Relaxed crystal structures

Ta3Ga2N2 (P-6m2), relaxed in r2SCAN:
{"group": "P-6m2", "cell": {"a": 2.96, "c": 12.437}, "sites": [["Ta", "1a", 0, 0, 0], ["Ta", "2i", "2/3", "1/3", 0.2249], ["N", "2h", "1/3", "2/3", 0.1109], ["Ga", "2g", 0, 0, 0.4012]]}

Ta2SnN (P-3m1), relaxed in r2SCAN:
{"group": "P-3m1", "cell": {"a": 3.085, "c": 16.138}, "sites": [["Ta", "2d", "1/3", "2/3", 0.0719], ["Ta", "2d", "2/3", "1/3", 0.2294], ["N", "2c", 0, 0, 0.1493], ["Sn", "2d", "1/3", "2/3", 0.3856]]}

Ta8Sn3N4 (P-3), relaxed in r2SCAN:
{"group": "P-3", "cell": {"a": 6.092, "c": 14.99}, "sites": [["Ta", "6g", 0.1673, 0.3333, 0.0777], ["Ta", "2d", "2/3", "1/3", 0.078], ["Ta", "6g", 0.3315, 0.17, 0.2491], ["Ta", "2d", "1/3", "2/3", 0.2532], ["N", "2c", 0, 0, 0.1621], ["N", "6g", 0.4957, -0.0021, 0.1626], ["Sn", "6g", 0.0263, 0.3738, 0.4134]]}

Ta3Au2N2 (P63/mmc), relaxed in r2SCAN:
{"group": "P6_3/mmc", "cell": {"a": 2.95, "c": 25.418}, "sites": [["Ta", "2b", 0, 0, 0.25], ["Ta", "4e", 0, 0, 0.1366], ["N", "4f", "1/3", "2/3", 0.1939], ["Au", "4f", "1/3", "2/3", 0.048]]}

Zn3Ta6N4 (R-3m), relaxed in r2SCAN:
{"group": "R-3m", "cell": {"a": 2.924, "c": 68.127}, "sites": [["Zn", "3a", 0, 0, 0], ["Zn", "6c", 0, 0, 0.1509], ["Ta", "6c", 0, 0, 0.3665], ["Ta", "6c", 0, 0, 0.4088], ["Ta", "6c", 0, 0, 0.4512], ["N", "6c", 0, 0, 0.0545], ["N", "6c", 0, 0, 0.0965]]}

Ta2AuN (P-3m1), relaxed in r2SCAN:
{"group": "P-3m1", "cell": {"a": 3.12, "c": 13.812}, "sites": [["Ta", "2d", "1/3", "2/3", 0.087], ["Ta", "2d", "2/3", "1/3", 0.2591], ["N", "2c", 0, 0, 0.1734], ["Au", "2d", "1/3", "2/3", 0.4165]]}

In5Ta8N10 (P4/n), relaxed in r2SCAN:
{"group": "P4/n", "origin": 2, "cell": {"a": 6.786, "c": 14.788}, "sites": [["Ta", "8g", 0.4658, 0.6461, 0.0723], ["Ta", "8g", 0.5469, 0.3674, 0.215], ["N", "2c", 0.25, 0.25, 0.9294], ["N", "8g", 0.5557, 0.3413, 0.0745], ["N", "2c", 0.25, 0.25, 0.2216], ["N", "8g", 0.4435, 0.6549, 0.2177], ["In", "2c", 0.25, 0.25, 0.4002], ["In", "8g", 0.4499, 0.6543, 0.399]]}

Ta3Ga2N2 (P-6m2), relaxed in r2SCAN:
{"group": "P-6m2", "cell": {"a": 2.941, "c": 12.682}, "sites": [["Ta", "1a", 0, 0, 0], ["Ta", "2g", 0, 0, 0.2275], ["N", "2h", "1/3", "2/3", 0.113], ["Ga", "2i", "2/3", "1/3", 0.4026]]}

Ta12Au6N5 (C2/m), relaxed in r2SCAN:
{"group": "C2/m", "cell": {"a": 5.282, "b": 9.153, "c": 14.267, "beta": 97.1}, "sites": [["Ta", "4i", 0.6963, 0, 0.086], ["Ta", "8j", 0.6947, 0.3337, 0.0857], ["Ta", "4i", 0.4175, 0, 0.2611], ["Ta", "8j", 0.4215, 0.3341, 0.2614], ["N", "2a", 0, 0, 0], ["N", "8j", 0.0578, 0.3334, 0.1738], ["Au", "4i", 0.1378, 0, 0.4156], ["Au", "8j", 0.1396, 0.3337, 0.4178]]}

Ta12Ag6N5 (C2/m), relaxed in PBEsol:
{"group": "C2/m", "cell": {"a": 5.202, "b": 9.009, "c": 14.453, "beta": 96.9}, "sites": [["Ta", "4i", 0.6949, 0, 0.0853], ["Ta", "8j", 0.6952, 0.3333, 0.0855], ["Ta", "4i", 0.4142, 0, 0.2587], ["Ta", "8j", 0.4221, 0.3357, 0.2587], ["N", "2a", 0, 0, 0], ["N", "8j", 0.0578, 0.3334, 0.173], ["Ag", "4i", 0.1406, 0, 0.4202], ["Ag", "8j", 0.1405, 0.3334, 0.42]]}

Ta6Au3N2 (C2/m), relaxed in r2SCAN:
{"group": "C2/m", "cell": {"a": 5.275, "b": 9.139, "c": 14.202, "beta": 97.09}, "sites": [["Ta", "4i", 0.6967, 0, 0.088], ["Ta", "8j", 0.6956, 0.3339, 0.0883], ["Ta", "4i", 0.4266, 0, 0.26], ["Ta", "8j", 0.4143, 0.3296, 0.2593], ["N", "4g", 0, 0.333, 0], ["N", "4i", 0.0575, 0, 0.1744], ["Au", "4i", 0.1374, 0, 0.417], ["Au", "8j", 0.1379, 0.3328, 0.4166]]}

Ta6Au3N2 (P63/mcm), relaxed in r2SCAN:
{"group": "P6_3/mcm", "cell": {"a": 5.291, "c": 13.978}, "sites": [["Ta", "12k", 0.3175, 0, 0.0858], ["Au", "6g", 0.6617, 0, 0.25], ["N", "4d", "1/3", "2/3", 0]]}

Ta6Au3N2 (P-31m), relaxed in r2SCAN:
{"group": "P-31m", "cell": {"a": 5.247, "c": 14.224}, "sites": [["Ta", "6k", 0.3322, 0, 0.0882], ["Ta", "6k", 0.6504, 0, 0.2578], ["Au", "6k", 0.3301, 0, 0.4153], ["N", "2c", "1/3", "2/3", 0], ["N", "2e", 0, 0, 0.1766]]}
